Relaxed surfaces of BPt2 (Pnnm)

Miller indices refer to the conventional cell with roughly a = 4.7 Å, b = 5.3 Å, c = 3.2 Å. A slab's termination, or an adsorbate's site, needn't be the most stable one. Unless it was free, the lattice is the bulk crystal's, which may come from another functional.

A (110) slab (10 B and 20 Pt atoms), relaxed in r2SCAN:
30
Lattice="3.2821 0 0 0 7.0553 0 0 0 30.575" pbc="T T F"
Pt 0 6.302 7.298
Pt 1.641 1.33 8.15
B 0 2.654 8.545
B 1.641 6.178 8.571
Pt 1.641 3.993 8.659
Pt 0 5.924 9.982
Pt 0 1.687 10.493
Pt 1.641 3.779 11.579
B 1.641 1.626 11.891
B 0 5.139 11.96
Pt 1.641 6.524 12.201
Pt 0 1.496 13.292
Pt 0 4.237 13.895
Pt 1.641 6.307 15.006
B 0 0.623 15.288
B 1.641 4.151 15.288
Pt 1.641 1.995 15.569
Pt 0 4.065 16.68
Pt 0 6.806 17.283
Pt 1.641 1.778 18.374
B 0 3.163 18.615
B 1.641 6.675 18.684
Pt 1.641 4.523 18.996
Pt 0 6.614 20.082
Pt 0 2.378 20.593
Pt 1.641 4.309 21.916
B 1.641 2.123 22.004
B 0 5.648 22.03
Pt 1.641 6.972 22.425
Pt 0 2 23.277
